Relaxed structures from a DFT study of these cases:
- MoO2Cl2 adsorbed on a full inhibitor layer of pivalic acid (bound by tBuCOOH + NH2* → C5H9O2* + NH3; 3.4 per nm²) on amorphous Si3N4 with 4.3 NH2 and 4.3 NH per nm²
- the reaction [C5H9O2]* + MoO2Cl2 → Cl* + [C5H9O2]MoO2Cl at a full inhibitor layer of pivalic acid (bound by tBuCOOH + NH2* → C5H9O2* + NH3; 3.4 per nm²) on amorphous Si3N4 with 4.3 NH2 and 4.3 NH per nm²
- the reaction N-H* + MoO2Cl2 → N-MoO2Cl* + HCl at a full inhibitor layer of pivalic acid (bound by tBuCOOH + NH2* → C5H9O2* + NH3; 3.4 per nm²) on amorphous Si3N4 with 4.3 NH2 and 4.3 NH per nm²
- MoO2Cl2 adsorbed on a full inhibitor layer of pivalic acid (bound by tBuCOOH + NH2* → C5H9O2* + NH3; 3.4 per nm²), less one molecule per cell, on amorphous Si3N4 with 4.3 NH2 and 4.3 NH per nm²
- the reaction N-H* + MoO2Cl2 → N-MoO2Cl* + HCl at a full inhibitor layer of pivalic acid (bound by tBuCOOH + NH2* → C5H9O2* + NH3; 3.4 per nm²), less one molecule per cell, on amorphous Si3N4 with 4.3 NH2 and 4.3 NH per nm²
- the reaction [C5H9O2]* + MoO2Cl2 → Cl* + [C5H9O2]MoO2Cl at a full inhibitor layer of pivalic acid (bound by tBuCOOH + NH2* → C5H9O2* + NH3; 3.4 per nm²), less one molecule per cell, on amorphous Si3N4 with 4.3 NH2 and 4.3 NH per nm²

They can include metastable forms and reference structures, such as a clean host or a free molecule. Learned potentials proposed many of the starting structures, and made any amorphous part.

A slab (C20Cl2H56MoN42O10Si31), relaxed in r2SCAN+rVV10 with the first 39 atoms held:
162
Lattice="10.7284 0 0 0.5929 10.8538 0 0 0 30" pbc="T T F"
H 2.188 4.547 6
H 5.754 2.33 6.18
H 10.494 4.261 6.169
H 3.997 7.335 6.398
H 6.981 8.052 6.417
H 3.483 2.948 6.589
H 6.258 10.457 6.727
H 5.228 4.859 6.786
Si 1.007 4.577 6.898
H 1.956 8.568 7.009
H 10.335 1.802 7.178
N 3.734 6.919 7.282
Si 5.192 1.868 7.478
N 3.711 2.662 7.536
N 8.811 6.255 7.483
H 2.967 10.382 7.474
N 5.474 0.144 7.553
H 8.732 0.884 7.606
H 11.187 8.916 7.608
N 0.959 6.191 7.706
Si 7.428 7.49 7.714
N 8.138 0.096 7.828
Si 4.791 5.75 7.882
Si 2.231 7.385 7.867
N 10.335 8.554 8.019
N 1.193 3.546 8.275
Si 10.277 6.88 8.401
N 3.258 10.443 8.433
Si 10.619 2.415 8.501
N 6.178 6.616 8.522
Si 6.697 0.455 8.707
N 6.376 2.136 8.839
Si 2.889 3.427 8.774
Si 9.291 9.658 8.783
Si 8.696 4.95 8.914
N 7.897 8.588 8.904
N 9.094 3.269 8.985
N 3.942 4.813 9.137
N 2.371 7.853 9.543
Si 2.256 0.81 9.605
N 0.535 1.127 9.556
Si 3.457 9.272 9.66
Si 7.488 3.032 9.837
N 9.794 5.976 9.777
N 7.272 4.746 9.892
N 3.066 2.285 10.014
N 4.979 8.68 10.049
Si 6.63 8.935 10.004
Si 6.399 6.194 10.206
N 7.118 10.532 10.348
N 9.679 10.462 10.322
Si 3.91 5.089 10.836
N 3.408 10.588 10.798
Si 10.565 0.211 10.921
Si 1.985 7.116 11.126
N 6.964 7.625 11.109
N 4.996 6.286 11.214
N 2.305 5.371 11.332
Si 10.076 5.75 11.422
N 7.745 2.45 11.454
Si 8.449 10.291 11.504
Si 3.628 2.47 11.649
Si 4.739 7.943 11.641
N 4.638 3.801 11.66
N 10.523 4.1 11.735
N 0.394 7.067 11.747
N 1.017 9.675 11.712
N 3.079 8.052 12.104
N 4.72 1.256 12.204
N 10.454 1.372 12.226
Si 9.417 2.781 12.242
Si 4.276 10.75 12.276
Si 1.407 4.269 12.361
N 8.948 8.804 12.352
Si 6.436 1.704 12.509
N 8.751 5.984 12.47
Si 7.955 7.444 12.456
Si 10.658 8.579 12.456
N 2.188 2.746 12.605
H 4.937 4.099 12.585
N 5.229 9.303 12.811
H 6.205 9.621 12.777
N 7.275 0.267 12.872
H 8.516 5.223 13.104
Si 2.199 9.291 13.118
Si 1.213 1.423 13.195
N 2.283 0.072 13.292
O 6.231 2.713 13.832
N 9.026 3.282 13.84
H 8.157 10.84 13.808
O 1.046 4.87 13.904
N 0.769 8.786 13.929
Cl 6.695 7.006 14.12
H 9.857 3.622 14.315
H 8.605 2.586 14.444
O 2.845 6.093 14.421
O 3.307 8.778 14.495
H 5.209 4.912 14.568
O 0.564 1.631 14.722
C 1.748 5.695 14.713
H 0.756 8.236 14.766
C 6.376 2.422 15.15
H 3.963 3.781 15.119
Mo 4.951 8.909 15.144
H 9.787 5.566 15.216
C 4.82 4.376 15.431
O 6.956 1.427 15.521
H 10.056 7.293 15.462
O 6.793 9.453 15.537
H 7.592 4.761 15.552
O 8.985 9.629 15.576
C 1.308 1.792 15.838
O 2.407 2.287 15.796
C 10.27 6.3 15.86
C 1.033 5.994 16.036
C 5.878 3.506 16.084
H 4.477 5.13 16.14
Cl 3.91 -0.001 16.177
C 7.953 9.42 16.177
H 11.173 10.25 16.22
O 4.839 7.685 16.278
H 1.81 8.039 16.272
H 9.301 1.379 16.4
H 0.547 3.93 16.426
C 7.121 4.338 16.439
H 2.187 10.217 16.528
H 9.802 6.242 16.844
C 1.757 7.094 16.806
C 1.13 4.725 16.881
C 1.23 10.565 16.905
H 7.854 3.729 16.97
H 2.157 4.381 16.987
H 2.779 6.793 17.028
C 0.641 1.241 17.085
H 6.804 5.153 17.089
C 9.924 1.736 17.22
H 4.381 2.395 17.202
H 7.928 6.963 17.151
H 9.868 2.823 17.271
C 5.33 2.897 17.376
H 6.361 7.521 17.724
H 10.012 8.559 17.729
C 7.905 9.075 17.679
H 6.039 2.195 17.812
H 1.234 7.266 17.75
H 0.716 4.933 17.871
C 7.432 7.626 17.858
H 1.07 10.094 17.875
H 5.159 3.706 18.091
H 5.936 9.913 18.13
H 9.501 1.355 18.152
H 9.664 10.219 18.187
H 6.673 0.212 18.269
H 2.473 1.22 18.256
C 1.458 1.611 18.321
C 9.306 9.197 18.257
C 6.974 10.027 18.432
H 1.521 2.69 18.462
H 7.688 7.293 18.867
H 0.981 1.178 19.202
H 9.285 8.906 19.31
H 7.044 9.812 19.501

A slab (C15ClH47N42O6Si31), relaxed in r2SCAN+rVV10 with the first 39 atoms held:
142
Lattice="10.7284 0 0 0.5929 10.8538 0 0 0 30" pbc="T T F"
H 2.188 4.547 6
H 5.754 2.33 6.18
H 10.494 4.261 6.169
H 3.997 7.335 6.398
H 6.981 8.052 6.417
H 3.483 2.948 6.589
H 6.258 10.457 6.727
H 5.228 4.859 6.786
Si 1.007 4.577 6.898
H 1.956 8.568 7.009
H 10.335 1.802 7.178
N 3.734 6.919 7.282
Si 5.192 1.868 7.478
N 3.711 2.662 7.536
N 8.811 6.255 7.483
H 2.967 10.382 7.474
N 5.474 0.144 7.553
H 8.732 0.884 7.606
H 11.187 8.916 7.608
N 0.959 6.191 7.706
Si 7.428 7.49 7.714
N 8.138 0.096 7.828
Si 4.791 5.75 7.882
Si 2.231 7.385 7.867
N 10.335 8.554 8.019
N 1.193 3.546 8.275
Si 10.277 6.88 8.401
N 3.258 10.443 8.433
Si 10.619 2.415 8.501
N 6.178 6.616 8.522
Si 6.697 0.455 8.707
N 6.376 2.136 8.839
Si 2.889 3.427 8.774
Si 9.291 9.658 8.783
Si 8.696 4.95 8.914
N 7.897 8.588 8.904
N 9.094 3.269 8.985
N 3.942 4.813 9.137
N 2.371 7.853 9.543
N 0.546 1.138 9.547
Si 2.269 0.803 9.613
Si 3.485 9.262 9.641
Si 7.494 3.031 9.834
N 9.799 5.965 9.78
N 7.273 4.74 9.889
N 3.074 2.28 10.015
N 4.987 8.644 10.026
Si 6.643 8.92 10.04
Si 6.421 6.198 10.213
N 7.109 10.532 10.345
N 9.648 10.522 10.308
Si 3.933 5.089 10.835
N 3.43 10.573 10.803
Si 10.532 0.266 10.882
Si 1.976 7.07 11.111
N 7.043 7.585 11.093
N 5.011 6.291 11.234
N 2.315 5.341 11.326
Si 10.045 5.74 11.434
N 7.771 2.455 11.453
Si 8.437 10.326 11.508
Si 3.66 2.458 11.643
Si 4.71 7.946 11.635
N 0.966 9.682 11.591
N 4.657 3.799 11.65
N 0.388 7.047 11.746
N 10.53 4.093 11.75
N 3.043 8.02 12.112
N 4.752 1.266 12.209
N 10.501 1.363 12.243
Si 9.434 2.767 12.264
Si 4.385 10.709 12.256
Si 1.422 4.234 12.351
Si 10.65 8.568 12.415
N 8.966 8.841 12.352
Si 6.463 1.723 12.509
N 8.736 5.999 12.498
Si 7.947 7.482 12.512
N 2.221 2.714 12.611
H 4.983 4.095 12.566
N 5.283 9.284 12.611
Si 2.147 9.368 12.818
N 7.415 0.375 12.892
Si 1.279 1.375 13.208
H 8.559 5.267 13.184
N 2.943 10.833 13.298
H 5.473 9.15 13.597
H 7.852 10.691 13.734
O 6.293 2.762 13.826
N 9.059 3.282 13.855
O 1.11 4.807 13.915
N 0.88 8.798 13.851
Cl 6.958 7.43 14.347
H 8.49 2.686 14.436
H 9.89 3.546 14.372
O 2.795 6.194 14.432
H 1.049 8.07 14.526
H 5.058 4.871 14.741
C 1.756 5.659 14.732
O 0.677 1.579 14.751
C 5.993 2.254 15.056
O 5.926 1.063 15.249
H 9.769 5.66 15.208
H 3.804 3.743 15.302
H 7.417 4.594 15.398
H 10.245 7.337 15.491
C 4.705 4.287 15.591
C 1.428 1.479 15.876
O 2.604 1.739 15.886
C 10.318 6.32 15.879
H 0.96 9.901 16.011
H 9.428 0.938 16.108
C 5.783 3.33 16.106
C 1.04 5.851 16.072
H 0.412 3.779 16.23
C 7.084 4.114 16.318
H 4.446 4.996 16.38
H 1.955 7.798 16.412
H 7.882 3.468 16.691
C 1.011 4.499 16.788
H 9.812 6.309 16.848
H 2.011 4.086 16.92
C 1.826 6.845 16.92
C 1.402 10.259 16.942
C 9.896 1.283 17.03
H 2.457 9.978 16.965
C 0.655 0.93 17.067
H 9.739 2.359 17.124
H 6.905 4.892 17.064
H 2.821 6.461 17.147
H 4.428 2.115 17.281
C 5.354 2.671 17.414
H 6.122 1.984 17.773
H 0.555 4.632 17.772
H 0.895 9.778 17.781
H 9.391 0.8 17.87
H 1.298 7.024 17.859
H 5.201 3.445 18.17
H 2.359 1.139 18.393
C 1.299 1.391 18.373
H 1.2 2.467 18.515
H 0.808 0.891 19.211

A molecule (C5ClH9MoO4), relaxed in r2SCAN+rVV10:
20
C5ClH9MoO4
C 2.282 -0.106 0.587
C 0.779 -0.07 0.319
C 0.071 0.779 1.385
C 0.21 -1.495 0.316
C 0.557 0.564 -1.043
O -0.772 0.655 -1.413
O 1.389 0.982 -1.786
H 2.707 0.897 0.581
H 2.803 -0.694 -0.169
H 2.462 -0.556 1.564
H 0.442 1.806 1.381
H -1.01 0.8 1.245
H 0.273 0.35 2.367
H -0.871 -1.512 0.174
H 0.669 -2.104 -0.465
H 0.425 -1.961 1.278
Mo -2.616 0.413 -1.466
O -3.316 1.043 -0.071
O -2.984 -1.227 -1.511
Cl -3.498 1.434 -3.275

A molecule (C5ClH9MoO4), relaxed in r2SCAN+rVV10:
20
C5ClH9MoO4
C 1.857 -0.583 0.19
C 0.369 -0.522 0.575
C 0.2 -0.059 2.019
C -0.277 -1.901 0.363
C -0.299 0.436 -0.365
O -0.913 1.48 0.028
O -0.289 0.255 -1.63
H 2.336 0.39 0.314
H 1.982 -0.905 -0.843
H 2.36 -1.296 0.843
H 0.645 0.924 2.175
H -0.852 -0.001 2.297
H 0.693 -0.77 2.683
H -1.339 -1.882 0.614
H -0.168 -2.232 -0.669
H 0.213 -2.624 1.017
Mo -1.425 2.049 -1.959
O -0.764 3.588 -1.837
O -3.074 2.144 -1.659
Cl -1.254 1.51 -4.159

A slab (C15Cl2H49MoN43O8Si31), relaxed in r2SCAN+rVV10 with the first 39 atoms held:
149
Lattice="10.7284 0 0 0.5929 10.8538 0 0 0 25" pbc="T T F"
H 2.188 4.547 6
H 5.754 2.33 6.18
H 10.494 4.261 6.169
H 3.997 7.335 6.398
H 6.981 8.052 6.418
H 3.483 2.948 6.589
H 6.258 10.457 6.727
H 5.228 4.859 6.786
Si 1.007 4.577 6.898
H 1.956 8.568 7.009
H 10.335 1.802 7.179
N 3.734 6.919 7.282
Si 5.192 1.868 7.478
N 3.711 2.662 7.536
N 8.811 6.255 7.483
H 2.967 10.382 7.474
N 5.474 0.144 7.553
H 8.732 0.884 7.606
H 11.187 8.916 7.608
N 0.959 6.191 7.706
Si 7.428 7.49 7.714
N 8.138 0.096 7.828
Si 4.791 5.75 7.882
Si 2.231 7.385 7.867
N 10.335 8.554 8.019
N 1.193 3.546 8.275
Si 10.277 6.88 8.401
N 3.258 10.443 8.433
Si 10.619 2.415 8.501
N 6.178 6.616 8.522
Si 6.697 0.455 8.707
N 6.376 2.136 8.839
Si 2.889 3.427 8.774
Si 9.291 9.658 8.783
Si 8.696 4.95 8.914
N 7.897 8.588 8.904
N 9.094 3.269 8.985
N 3.942 4.813 9.137
N 2.371 7.853 9.543
Si 2.266 0.796 9.615
N 0.543 1.142 9.559
Si 3.483 9.265 9.638
Si 7.493 3.035 9.842
N 9.81 5.949 9.787
N 7.27 4.743 9.886
N 3.091 2.263 9.988
N 4.977 8.64 10.027
Si 6.636 8.914 10.037
Si 6.417 6.202 10.215
N 7.098 10.529 10.339
N 9.64 10.524 10.311
Si 3.924 5.1 10.822
N 3.425 10.568 10.811
Si 10.525 0.265 10.889
Si 1.954 7.078 11.109
N 7.05 7.582 11.078
N 5.003 6.297 11.237
N 2.297 5.346 11.287
N 7.767 2.489 11.478
Si 10.032 5.753 11.456
Si 8.419 10.332 11.502
Si 3.662 2.452 11.607
N 4.645 3.808 11.649
Si 4.688 7.951 11.642
N 0.96 9.672 11.582
N 11.097 7.064 11.752
N 10.52 4.126 11.873
N 4.75 1.271 12.191
N 3.019 7.994 12.154
N 10.489 1.355 12.264
Si 9.43 2.758 12.308
Si 1.459 4.231 12.344
Si 4.388 10.701 12.272
Si 10.623 8.585 12.419
N 8.938 8.859 12.377
Si 6.438 1.742 12.538
N 2.213 2.688 12.542
N 8.716 6.024 12.509
Si 7.908 7.503 12.523
H 4.762 4.176 12.591
N 5.273 9.27 12.62
Si 2.126 9.375 12.832
N 7.408 0.394 12.877
Si 1.286 1.381 13.201
H 8.517 5.322 13.21
N 2.935 10.832 13.306
H 5.378 9.123 13.631
H 7.96 10.715 13.733
N 9.016 3.136 13.949
O 1.438 4.894 13.908
O 7.022 7.431 13.91
N 0.83 8.859 13.856
N 6.218 2.655 14.07
H 5.334 3.159 14.141
H 6.984 3.315 14.233
O 3.657 4.854 14.279
H 9.765 3.64 14.413
H 8.826 2.311 14.514
C 2.534 5.127 14.653
H 0.898 8.263 14.665
O 0.764 1.683 14.755
O 5.082 0.399 14.962
H 8.905 6.038 15.134
H 2.872 7.733 15.109
C 6.707 7.849 15.153
H 11.041 6.609 15.346
O 5.752 8.564 15.331
H 9.276 8.534 15.483
H 7.384 5.287 15.649
O 7.687 0.844 15.687
O 2.758 1.992 15.744
C 1.601 1.663 15.829
C 8.174 5.979 15.938
Mo 6.084 1.312 15.967
C 2.247 5.814 15.984
H 4.126 6.883 15.984
C 3.065 7.113 15.985
H 10.872 10.694 16.041
C 0.762 6.074 16.181
H 10.944 5.134 16.282
C 7.6 7.352 16.273
C 8.722 8.395 16.417
H 1.671 9.953 16.54
H 9.768 2.242 16.635
H 8.322 9.361 16.725
H 8.669 5.565 16.819
C 0.892 10.662 16.832
Cl 5.928 3.439 16.912
H 2.839 7.692 16.884
H 3.806 4.722 17.025
C 0.9 1.197 17.096
C 2.75 4.945 17.138
H 0.608 6.652 17.095
H 2.213 4 17.195
H 9.426 8.057 17.18
C 10.499 2.179 17.441
H 6.002 6.528 17.495
C 6.785 7.286 17.566
H 10.886 3.177 17.655
H 11.149 10.301 17.749
H 6.322 8.246 17.789
H 2.703 0.405 18.004
Cl 5.656 0.356 18.008
H 2.601 5.487 18.076
C 1.913 1.121 18.234
H 9.979 1.823 18.334
H 2.388 2.085 18.419
H 7.446 7.012 18.392
H 1.408 0.801 19.148

A slab (C15Cl2H49MoN43O8Si31), relaxed in r2SCAN+rVV10 with the first 39 atoms held:
149
Lattice="10.7284 0 0 0.5929 10.8538 0 0 0 25" pbc="T T F"
H 2.188 4.547 6
H 5.754 2.33 6.18
H 10.494 4.261 6.169
H 3.997 7.335 6.398
H 6.981 8.052 6.418
H 3.483 2.948 6.589
H 6.258 10.457 6.727
H 5.228 4.859 6.786
Si 1.007 4.577 6.898
H 1.956 8.568 7.009
H 10.335 1.802 7.179
N 3.734 6.919 7.282
Si 5.192 1.868 7.478
N 3.711 2.662 7.536
N 8.811 6.255 7.483
H 2.967 10.382 7.474
N 5.474 0.144 7.553
H 8.732 0.884 7.606
H 11.187 8.916 7.608
N 0.959 6.191 7.706
Si 7.428 7.49 7.714
N 8.138 0.096 7.828
Si 4.791 5.75 7.882
Si 2.231 7.385 7.867
N 10.335 8.554 8.019
N 1.193 3.546 8.275
Si 10.277 6.88 8.401
N 3.258 10.443 8.433
Si 10.619 2.415 8.501
N 6.178 6.616 8.522
Si 6.697 0.455 8.707
N 6.376 2.136 8.839
Si 2.889 3.427 8.774
Si 9.291 9.658 8.783
Si 8.696 4.95 8.914
N 7.897 8.588 8.904
N 9.094 3.269 8.985
N 3.942 4.813 9.137
N 2.371 7.853 9.543
Si 2.264 0.795 9.615
N 0.541 1.141 9.557
Si 3.482 9.264 9.638
Si 7.492 3.036 9.844
N 9.815 5.943 9.788
N 7.27 4.744 9.882
N 3.085 2.262 9.987
N 4.976 8.638 10.029
Si 6.633 8.916 10.035
Si 6.417 6.202 10.215
N 7.097 10.53 10.337
N 9.637 10.524 10.311
Si 3.928 5.098 10.821
N 3.423 10.566 10.811
Si 10.52 0.269 10.886
Si 1.958 7.078 11.108
N 7.045 7.586 11.08
N 5.005 6.296 11.24
N 2.303 5.348 11.291
N 7.771 2.499 11.483
Si 10.039 5.751 11.458
Si 8.415 10.331 11.502
Si 3.663 2.452 11.602
N 4.657 3.801 11.629
Si 4.692 7.951 11.647
N 0.955 9.678 11.583
N 11.1 7.065 11.752
N 10.533 4.137 11.915
N 4.75 1.27 12.18
N 3.02 7.999 12.15
N 10.488 1.36 12.258
Si 9.432 2.761 12.32
Si 4.386 10.705 12.274
Si 1.479 4.245 12.372
Si 10.623 8.586 12.416
N 8.939 8.858 12.375
Si 6.436 1.745 12.536
N 2.219 2.693 12.547
N 8.707 6.015 12.491
Si 7.914 7.501 12.516
H 4.78 4.167 12.571
N 5.272 9.274 12.622
Si 2.124 9.379 12.827
N 7.395 0.389 12.87
Si 1.284 1.387 13.194
H 8.539 5.342 13.225
N 2.927 10.838 13.301
H 5.484 9.17 13.621
H 7.965 10.737 13.745
O 1.525 4.928 13.934
O 7.06 7.418 13.932
N 0.83 8.85 13.857
N 9.014 3.109 13.969
N 6.217 2.64 14.075
H 5.361 3.192 14.132
O 3.76 4.842 14.185
H 7.012 3.259 14.262
H 9.748 3.629 14.438
H 8.851 2.275 14.529
C 2.666 5.149 14.616
H 0.914 8.204 14.626
O 0.745 1.671 14.744
H 2.901 7.802 14.904
O 4.725 0.625 14.977
H 9.103 6.149 15.114
C 6.928 7.985 15.149
O 6.158 8.9 15.316
H 0.471 6.585 15.496
O 7.391 0.544 15.638
H 7.585 5.349 15.562
H 4.311 7.032 15.602
H 9.47 8.635 15.697
C 1.555 1.81 15.826
O 2.619 2.373 15.759
C 3.252 7.228 15.759
C 2.498 5.898 15.935
C 8.354 6.045 15.899
Mo 5.914 1.299 15.963
H 1.592 10.06 16.079
H 9.752 0.684 16.28
C 1.037 6.111 16.297
C 7.753 7.391 16.278
H 0.548 5.156 16.507
C 8.862 8.416 16.58
H 3.142 7.836 16.66
H 4.238 4.967 16.823
H 8.84 5.603 16.772
Cl 6.231 3.405 16.935
H 8.434 9.353 16.937
H 3.117 10.442 16.908
C 2.029 10.526 16.965
C 0.997 1.146 17.073
C 10.2 1.221 17.115
H 9.845 2.256 17.093
C 3.194 5.14 17.067
H 0.965 6.733 17.192
H 2.732 4.174 17.257
H 6.063 6.505 17.333
H 9.516 8.009 17.355
C 6.847 7.246 17.507
H 6.38 8.198 17.758
H 1.682 9.989 17.852
Cl 5.335 0.433 18.01
H 9.838 0.769 18.041
H 3.143 5.746 17.975
C 1.607 1.784 18.318
H 2.695 1.771 18.278
H 1.276 2.82 18.431
H 7.445 6.909 18.356
H 1.285 1.231 19.202

A slab (C15Cl2H49MoN43O8Si31), relaxed in r2SCAN+rVV10 with the first 39 atoms held:
149
Lattice="10.7284 0 0 0.5929 10.8538 0 0 0 25" pbc="T T F"
H 2.188 4.547 6
H 5.754 2.33 6.18
H 10.494 4.261 6.169
H 3.997 7.335 6.398
H 6.981 8.052 6.418
H 3.483 2.948 6.589
H 6.258 10.457 6.727
H 5.228 4.859 6.786
Si 1.007 4.577 6.898
H 1.956 8.568 7.009
H 10.335 1.802 7.179
N 3.734 6.919 7.282
Si 5.192 1.868 7.478
N 3.711 2.662 7.536
N 8.811 6.255 7.483
H 2.967 10.382 7.474
N 5.474 0.144 7.553
H 8.732 0.884 7.606
H 11.187 8.916 7.608
N 0.959 6.191 7.706
Si 7.428 7.49 7.714
N 8.138 0.096 7.828
Si 4.791 5.75 7.882
Si 2.231 7.385 7.867
N 10.335 8.554 8.019
N 1.193 3.546 8.275
Si 10.277 6.88 8.401
N 3.258 10.443 8.433
Si 10.619 2.415 8.501
N 6.178 6.616 8.522
Si 6.697 0.455 8.707
N 6.376 2.136 8.839
Si 2.889 3.427 8.774
Si 9.291 9.658 8.783
Si 8.696 4.95 8.914
N 7.897 8.588 8.904
N 9.094 3.269 8.985
N 3.942 4.813 9.137
N 2.371 7.853 9.543
Si 2.267 0.796 9.615
N 0.544 1.143 9.56
Si 3.483 9.265 9.638
Si 7.492 3.035 9.842
N 9.81 5.949 9.788
N 7.27 4.744 9.886
N 3.089 2.265 9.99
N 4.977 8.639 10.028
Si 6.635 8.915 10.036
Si 6.418 6.202 10.215
N 7.099 10.53 10.339
N 9.64 10.525 10.31
Si 3.924 5.099 10.822
N 3.427 10.569 10.81
Si 10.525 0.266 10.889
Si 1.955 7.078 11.109
N 7.049 7.583 11.078
N 5.003 6.296 11.237
N 2.298 5.346 11.288
N 7.767 2.49 11.479
Si 10.032 5.753 11.457
Si 8.419 10.331 11.501
Si 3.661 2.452 11.609
N 4.645 3.808 11.65
Si 4.69 7.951 11.643
N 0.96 9.673 11.583
N 11.097 7.063 11.752
N 10.52 4.128 11.878
N 4.749 1.272 12.194
N 3.02 7.994 12.154
N 10.489 1.356 12.262
Si 9.431 2.758 12.308
Si 1.46 4.235 12.348
Si 4.388 10.702 12.272
Si 10.624 8.584 12.418
N 8.939 8.859 12.374
Si 6.439 1.743 12.537
N 2.211 2.69 12.545
N 8.711 6.023 12.505
Si 7.909 7.505 12.521
H 4.761 4.176 12.592
N 5.273 9.271 12.621
Si 2.127 9.375 12.831
N 7.405 0.391 12.874
Si 1.285 1.382 13.2
H 8.514 5.323 13.208
N 2.934 10.833 13.304
H 5.383 9.126 13.632
H 7.968 10.721 13.735
O 1.441 4.902 13.914
O 7.027 7.441 13.911
N 0.831 8.856 13.856
N 9.019 3.133 13.951
N 6.227 2.654 14.07
H 5.348 3.166 14.144
H 7 3.307 14.228
O 3.663 4.857 14.267
H 9.763 3.645 14.412
H 8.84 2.306 14.518
C 2.542 5.125 14.654
H 0.903 8.252 14.658
O 0.759 1.677 14.756
O 5.066 0.417 14.971
H 8.937 6.064 15.122
H 2.856 7.746 15.161
C 6.724 7.861 15.155
O 5.77 8.577 15.341
H 11.063 6.631 15.417
H 9.28 8.57 15.467
H 7.422 5.299 15.632
O 7.688 0.815 15.671
O 2.752 2.009 15.738
C 1.601 1.662 15.827
C 8.207 5.996 15.925
H 4.149 6.868 15.95
Mo 6.095 1.313 15.962
C 2.27 5.797 15.997
C 3.088 7.096 16.006
H 10.9 10.663 16.036
C 0.79 6.054 16.22
H 10.968 5.113 16.283
C 7.626 7.364 16.268
C 8.745 8.411 16.409
H 1.709 9.94 16.531
H 9.762 2.201 16.653
H 8.345 9.369 16.74
H 8.705 5.581 16.803
C 0.922 10.638 16.826
Cl 5.991 3.445 16.913
H 2.901 7.644 16.931
H 3.837 4.666 16.986
C 0.913 1.179 17.094
C 2.79 4.91 17.131
H 2.235 3.976 17.195
H 0.649 6.59 17.161
H 9.466 8.065 17.153
C 10.502 2.145 17.451
H 6.041 6.527 17.499
C 6.821 7.29 17.567
H 10.878 3.149 17.663
H 11.185 10.267 17.742
H 6.353 8.246 17.794
H 2.736 0.412 17.983
Cl 5.669 0.371 18.011
H 2.678 5.447 18.076
C 1.933 1.108 18.226
H 9.996 1.783 18.349
H 2.39 2.079 18.421
H 7.488 7.018 18.387
H 1.441 0.768 19.139

A slab (C15H49N43O6Si31), relaxed in r2SCAN+rVV10 with the first 39 atoms held:
144
Lattice="10.7284 0 0 0.5929 10.8538 0 0 0 27.5" pbc="T T F"
H 2.188 4.547 6
H 5.754 2.33 6.18
H 10.494 4.261 6.169
H 3.997 7.335 6.398
H 6.981 8.052 6.417
H 3.483 2.948 6.589
H 6.258 10.457 6.727
H 5.228 4.859 6.786
Si 1.007 4.577 6.898
H 1.956 8.568 7.009
H 10.335 1.802 7.178
N 3.734 6.919 7.282
Si 5.192 1.868 7.478
N 3.711 2.662 7.536
N 8.811 6.255 7.483
H 2.967 10.382 7.474
N 5.474 0.144 7.553
H 8.732 0.884 7.605
H 11.187 8.916 7.608
N 0.959 6.191 7.706
Si 7.428 7.49 7.714
N 8.138 0.096 7.828
Si 4.791 5.75 7.882
Si 2.231 7.385 7.867
N 10.335 8.554 8.019
N 1.193 3.546 8.275
Si 10.277 6.88 8.401
N 3.258 10.443 8.433
Si 10.619 2.415 8.501
N 6.178 6.616 8.522
Si 6.697 0.455 8.707
N 6.376 2.136 8.839
Si 2.889 3.427 8.774
Si 9.291 9.658 8.783
Si 8.696 4.95 8.914
N 7.897 8.588 8.904
N 9.094 3.269 8.985
N 3.942 4.813 9.137
N 2.371 7.853 9.543
Si 2.269 0.799 9.613
N 0.548 1.141 9.552
Si 3.483 9.261 9.634
Si 7.497 3.028 9.845
N 9.804 5.959 9.784
N 7.27 4.738 9.883
N 3.082 2.266 10.001
N 4.98 8.64 10.028
Si 6.639 8.918 10.034
Si 6.418 6.192 10.213
N 7.096 10.532 10.34
N 9.639 10.547 10.303
Si 3.924 5.09 10.83
N 3.433 10.565 10.805
Si 10.527 0.271 10.88
Si 1.96 7.072 11.11
N 7.033 7.585 11.083
N 5.007 6.285 11.236
N 2.3 5.345 11.305
Si 10.035 5.748 11.445
N 7.794 2.469 11.471
Si 8.42 10.356 11.498
Si 3.67 2.449 11.625
N 4.649 3.792 11.608
Si 4.701 7.935 11.631
N 0.967 9.679 11.572
N 10.523 4.117 11.828
N 11.102 7.06 11.751
N 3.033 7.994 12.144
N 4.748 1.263 12.236
N 10.501 1.359 12.255
Si 9.433 2.765 12.289
N 8.952 8.87 12.325
Si 4.391 10.701 12.256
Si 1.443 4.237 12.351
Si 10.63 8.588 12.408
H 5.019 4.058 12.517
N 8.693 5.999 12.473
Si 7.947 7.506 12.486
Si 6.454 1.781 12.575
N 2.22 2.704 12.576
N 5.283 9.265 12.617
Si 2.133 9.366 12.815
N 7.402 0.395 12.894
Si 1.291 1.374 13.185
H 8.625 5.363 13.258
N 2.946 10.822 13.299
H 5.478 9.103 13.597
H 7.905 10.685 13.727
N 0.847 8.84 13.843
N 6.195 2.818 13.894
N 9.057 3.189 13.929
O 1.264 4.852 13.932
O 7.052 7.525 13.928
H 6.901 3.446 14.242
H 5.331 2.809 14.414
H 9.872 3.573 14.397
O 3.43 5.175 14.413
H 8.716 2.422 14.498
H 0.913 8.14 14.563
O 0.763 1.59 14.76
C 2.276 5.115 14.776
C 7.731 7.403 15.088
O 8.941 7.456 15.134
H 4.931 7.531 15.332
H 5.96 5.328 15.389
C 1.606 1.522 15.813
O 2.754 1.891 15.752
H 10.423 5.148 15.94
H 2.515 7.425 16.025
H 1.642 9.801 16.033
H 0.735 7.229 16.083
H 5.669 8.942 16.13
H 9.771 0.437 16.164
H 7.539 5.045 16.173
C 1.836 5.351 16.227
C 6.595 5.593 16.237
C 5.514 7.862 16.194
H 0.508 3.626 16.342
C 6.845 7.113 16.284
C 0.491 4.697 16.535
C 1.69 6.863 16.465
C 0.982 0.873 17.043
C 10.184 0.946 17.036
H 9.83 1.979 17.037
H 3.154 3.775 16.965
H 3.858 5.393 16.981
H 3.096 10.165 16.987
C 2.008 10.252 16.956
C 2.943 4.827 17.146
H 4.924 7.666 17.092
H 6.086 5.282 17.152
H 1.693 7.051 17.541
H 10.976 4.847 17.591
H 8.541 6.945 17.626
C 7.595 7.482 17.561
H 7.813 8.551 17.595
H 1.586 9.704 17.801
H 9.798 0.459 17.935
H 2.637 4.957 18.187
C 1.556 1.503 18.311
H 2.646 1.465 18.303
H 1.252 2.546 18.411
H 6.985 7.225 18.429
H 1.193 0.957 19.184
